Relaxed structures: F-43m BP(110) on Fm-3m HfO2(110)

4 cells of BP(110) on 3 of HfO2(110), with [1-10] along [1-1-2]; the film is strained by −3.6% and −3.6% in the plane and +1.3% along its normal. The learned potential PET-MAD placed the film on the substrate, for up to three pairs of terminations. DFT then relaxed up to 6 Å on each side of the interface, with the rest of the substrate held and the rest of the film rigid, and the same atoms of each slab alone.

The interface (56 B, 33 Hf, 66 O and 56 P atoms), relaxed in r2SCAN+rVV10:
211
Lattice="3.5624 5.0379 0 -7.1247 5.0379 0 0 0 56" pbc="T T F"
O -5.343 3.824 7.095
O -1.781 3.824 7.095
O 1.782 3.824 7.095
O -5.343 6.25 7.097
O -1.781 6.25 7.097
O 1.782 6.25 7.097
Hf -3.561 5.034 7.352
Hf 0.001 5.034 7.352
Hf -3.561 10.072 7.352
Hf -1.779 2.517 8.75
Hf -5.342 7.554 8.75
Hf -1.779 7.554 8.75
O 0.001 1.262 8.922
O -3.56 3.763 8.921
O 0.002 3.763 8.921
O -3.561 6.3 8.922
O 0.001 6.3 8.922
O -3.56 8.801 8.921
O -1.78 1.262 10.702
O -5.343 3.783 10.701
O -1.781 3.783 10.701
O 1.782 3.783 10.701
O -5.343 6.3 10.702
O -1.78 6.3 10.702
Hf -0.001 0 10.773
Hf -3.563 5.038 10.773
Hf -0.001 5.038 10.773
O 0 1.26 12.487
Hf -1.781 2.519 12.487
Hf 1.781 2.519 12.487
O -3.562 3.778 12.487
O 0 3.779 12.487
O -3.562 6.297 12.487
O 0 6.297 12.487
Hf -1.781 7.557 12.487
O -3.562 8.816 12.487
Hf 0 0 14.268
O -1.781 1.259 14.268
O -5.344 3.778 14.268
O -1.781 3.778 14.268
O 1.781 3.779 14.268
Hf -3.562 5.038 14.268
Hf 0 5.038 14.268
O -5.343 6.297 14.268
O -1.781 6.297 14.268
O 0 1.26 16.05
Hf -1.781 2.519 16.05
Hf 1.781 2.519 16.05
O -3.562 3.778 16.05
O 0 3.779 16.05
O -3.562 6.297 16.05
O 0 6.297 16.05
Hf -1.781 7.557 16.05
O -3.562 8.816 16.05
Hf 0 0 17.831
O -1.781 1.259 17.831
O -5.344 3.778 17.831
O -1.781 3.778 17.831
O 1.781 3.779 17.831
Hf -3.562 5.038 17.831
Hf 0 5.038 17.831
O -5.343 6.297 17.831
O -1.781 6.297 17.831
O 0 1.26 19.612
Hf -1.781 2.519 19.612
Hf 1.781 2.519 19.612
O -3.562 3.778 19.612
O 0 3.779 19.612
O -3.562 6.297 19.612
O 0 6.297 19.612
Hf -1.781 7.557 19.612
O -3.562 8.816 19.612
O -1.844 1.338 21.306
Hf -0.014 0.114 21.392
O -5.441 3.848 21.404
O -1.887 3.892 21.428
Hf -3.719 5.012 21.378
Hf 0.069 4.988 21.449
O -1.538 6.383 21.422
O 1.99 3.841 21.499
O -5.44 6.403 21.482
O 0.082 3.422 22.846
O -3.464 6.27 22.959
Hf -1.782 2.586 23.07
O -3.733 3.727 23.25
Hf -1.718 7.384 23.18
O -0.504 0.98 23.309
O 0.16 6.148 23.423
Hf -5.187 7.657 23.365
O -3.313 8.588 23.692
O -5.329 5.964 24.574
O -1.674 3.831 24.679
Hf -3.418 5.074 24.819
O 1.597 4.138 24.914
O -1.868 6.409 25.015
Hf -0.054 0.075 25.098
Hf -0.204 5.075 25.24
O -0.529 1.505 26.276
O -3.926 4.105 26.39
B -1.06 2.016 27.49
P 0.656 6.435 27.486
P -4.697 6.497 27.534
P -2.854 8.968 27.509
P -1.053 3.973 27.55
B -4.578 4.54 27.597
B -3.018 7.164 27.939
B 0.629 4.636 28.01
P -0.165 1.405 29.192
P -3.708 3.895 29.22
B -0.146 7.02 29.243
B -3.664 9.574 29.235
P 1.686 3.886 29.331
B -1.907 4.522 29.266
P -1.933 6.413 29.281
B -5.475 7.038 29.27
B -1.007 1.991 30.854
P -1.024 3.893 30.876
B -4.551 4.5 30.875
B 0.776 4.516 30.927
P -4.597 6.404 30.877
P 0.755 6.414 30.864
B -2.801 7.04 30.909
P -2.793 8.945 30.86
P -0.136 1.377 32.489
P -3.692 3.894 32.499
P 1.658 3.888 32.516
B -1.893 4.509 32.503
P -1.91 6.412 32.506
B -5.457 7.022 32.504
B -0.111 7.032 32.497
B -3.669 9.551 32.494
B -0.999 1.99 34.121
P -1.019 3.894 34.121
B -4.561 4.509 34.121
B 0.782 4.509 34.121
P -4.582 6.413 34.121
P 0.762 6.413 34.121
B -2.78 7.028 34.121
P -2.8 8.932 34.121
P -0.129 1.375 35.742
P -3.691 3.894 35.742
P 1.653 3.894 35.742
B -1.89 4.509 35.743
P -1.91 6.413 35.742
B -5.452 7.028 35.743
B -0.109 7.028 35.743
B -3.671 9.547 35.743
B -0.999 1.99 37.365
P -1.019 3.894 37.364
B -4.561 4.509 37.365
B 0.782 4.509 37.365
P -4.582 6.413 37.364
P 0.762 6.413 37.364
B -2.78 7.028 37.365
P -2.8 8.932 37.364
P -0.129 1.375 38.986
P -3.691 3.894 38.986
P 1.653 3.894 38.986
B -1.89 4.509 38.986
P -1.91 6.413 38.986
B -5.452 7.028 38.986
B -0.109 7.028 38.986
B -3.671 9.547 38.986
B -0.999 1.99 40.608
P -1.019 3.894 40.608
B -4.561 4.509 40.608
B 0.782 4.509 40.608
P -4.582 6.413 40.608
P 0.762 6.413 40.608
B -2.78 7.028 40.608
P -2.8 8.932 40.608
P -0.129 1.375 42.229
P -3.691 3.894 42.229
P 1.653 3.894 42.229
B -1.89 4.509 42.23
P -1.91 6.413 42.229
B -5.452 7.028 42.23
B -0.109 7.028 42.23
B -3.671 9.547 42.23
B -0.999 1.99 43.852
P -1.019 3.894 43.851
B -4.561 4.509 43.852
B 0.782 4.509 43.852
P -4.582 6.413 43.851
P 0.762 6.413 43.851
B -2.78 7.028 43.852
P -2.8 8.932 43.851
P -0.132 1.379 45.482
P -3.694 3.898 45.482
P 1.649 3.898 45.482
B -1.889 4.51 45.458
P -1.913 6.417 45.482
B -5.451 7.029 45.458
B -0.108 7.029 45.458
B -3.67 9.548 45.458
B -1 1.993 47.129
P -1.015 3.893 47.09
B -4.563 4.512 47.129
B 0.781 4.512 47.129
P -4.578 6.412 47.09
P 0.766 6.412 47.09
B -2.781 7.031 47.129
P -2.797 8.931 47.09
B 1.447 2.15 48.406
B -2.115 4.669 48.406
B 3.228 4.669 48.406
B -0.334 7.188 48.406
P -0.212 1.436 48.921
P -3.774 3.955 48.921
P 1.569 3.955 48.921
P -1.993 6.474 48.921

The strained slab of F-43m BP(110) alone (56 B and 56 P atoms), relaxed in r2SCAN+rVV10:
112
Lattice="3.5624 5.0379 0 -7.1247 5.0379 0 0 0 34.56" pbc="T T F"
P -1.139 3.99 6.519
P -4.701 6.508 6.519
P 0.642 6.509 6.519
P -2.92 9.028 6.519
B -1.252 2.18 7.043
B -4.814 4.699 7.043
B 0.53 4.7 7.043
B -3.033 7.218 7.043
B -1.91 4.535 8.335
B -5.472 7.054 8.335
B -0.129 7.054 8.334
B -3.692 9.573 8.334
P -0.144 1.398 8.359
P -3.707 3.917 8.359
P 1.637 3.917 8.359
P -1.926 6.436 8.359
B -1.017 2.015 9.999
P -1.038 3.918 9.968
B -4.58 4.533 10
B 0.764 4.534 9.999
P -4.6 6.437 9.969
P 0.743 6.438 9.968
B -2.799 7.053 10
P -2.819 8.957 9.969
P -0.143 1.395 11.608
P -3.705 3.914 11.608
P 1.638 3.914 11.608
B -1.905 4.531 11.601
P -1.924 6.433 11.608
B -5.468 7.05 11.601
B -0.124 7.05 11.601
B -3.687 9.569 11.601
B -1.015 2.011 13.224
P -1.035 3.914 13.224
B -4.577 4.53 13.224
B 0.766 4.53 13.224
P -4.598 6.434 13.224
P 0.746 6.434 13.224
B -2.796 7.049 13.224
P -2.816 8.952 13.224
P -0.144 1.395 14.846
P -3.707 3.914 14.846
P 1.637 3.914 14.846
B -1.906 4.53 14.846
P -1.926 6.434 14.846
B -5.468 7.049 14.846
B -0.124 7.049 14.846
B -3.687 9.568 14.846
B -1.015 2.011 16.468
P -1.035 3.914 16.467
B -4.577 4.53 16.468
B 0.766 4.53 16.468
P -4.598 6.434 16.467
P 0.746 6.434 16.467
B -2.796 7.049 16.468
P -2.816 8.952 16.467
P -0.144 1.395 18.089
P -3.707 3.914 18.089
P 1.637 3.914 18.089
B -1.906 4.53 18.09
P -1.926 6.434 18.089
B -5.468 7.049 18.09
B -0.124 7.049 18.09
B -3.687 9.568 18.09
B -1.015 2.011 19.711
P -1.035 3.914 19.711
B -4.577 4.53 19.711
B 0.766 4.53 19.711
P -4.598 6.434 19.711
P 0.746 6.434 19.711
B -2.796 7.049 19.711
P -2.816 8.952 19.711
P -0.144 1.395 21.333
P -3.707 3.914 21.333
P 1.637 3.914 21.333
B -1.906 4.53 21.333
P -1.926 6.434 21.333
B -5.468 7.049 21.333
B -0.124 7.049 21.333
B -3.687 9.568 21.333
B -1.015 2.011 22.955
P -1.035 3.914 22.954
B -4.577 4.53 22.955
B 0.766 4.53 22.955
P -4.598 6.434 22.954
P 0.746 6.434 22.954
B -2.796 7.049 22.955
P -2.816 8.952 22.954
P -0.148 1.399 24.585
P -3.71 3.918 24.585
P 1.633 3.918 24.585
B -1.905 4.531 24.561
P -1.929 6.437 24.585
B -5.467 7.05 24.561
B -0.124 7.05 24.561
B -3.686 9.569 24.561
B -1.016 2.013 26.232
P -1.031 3.914 26.194
B -4.579 4.532 26.232
B 0.765 4.532 26.232
P -4.594 6.433 26.194
P 0.75 6.433 26.194
B -2.797 7.051 26.232
P -2.812 8.952 26.194
B 1.431 2.171 27.509
B -2.131 4.69 27.509
B 3.212 4.69 27.509
B -0.35 7.209 27.509
P -0.228 1.456 28.024
P -3.79 3.975 28.024
P 1.553 3.975 28.024
P -2.009 6.494 28.024
